Relaxed point defects in ScHfI6 (P-31m)

Each is one defect in a periodic cell, named by the atoms that it adds and removes. Nearby atoms may have rearranged, and its site needn't be the most stable one. Unless it was free, the lattice is the bulk crystal's, which may come from another functional.

One interstitial Li atom (Hf2I12LiSc2), relaxed in r2SCAN+rVV10 with the lattice free:
17
Lattice="3.6616 6.3421 0 3.6616 -6.3421 0 0 -0.0001 -13.186" pbc="T T T"
I 6.072 -2.092 -11.531
I 2.328 0.004 -11.531
I 6.046 2.056 -11.531
Li 3.595 -2.125 -9.912
Hf 7.256 -0.011 -9.912
I 4.805 -4.286 -8.293
I 4.862 0.004 -8.293
I 4.779 4.25 -8.293
Sc 7.256 -0.011 -6.566
I 6.072 -2.066 -4.946
I 2.305 -0.008 -4.946
I 6.068 2.042 -4.946
Hf 7.256 -0.011 -3.319
I 4.783 -4.3 -1.692
I 4.884 -0.008 -1.692
I 4.778 4.276 -1.692
Sc 7.256 -0.011 -0.072
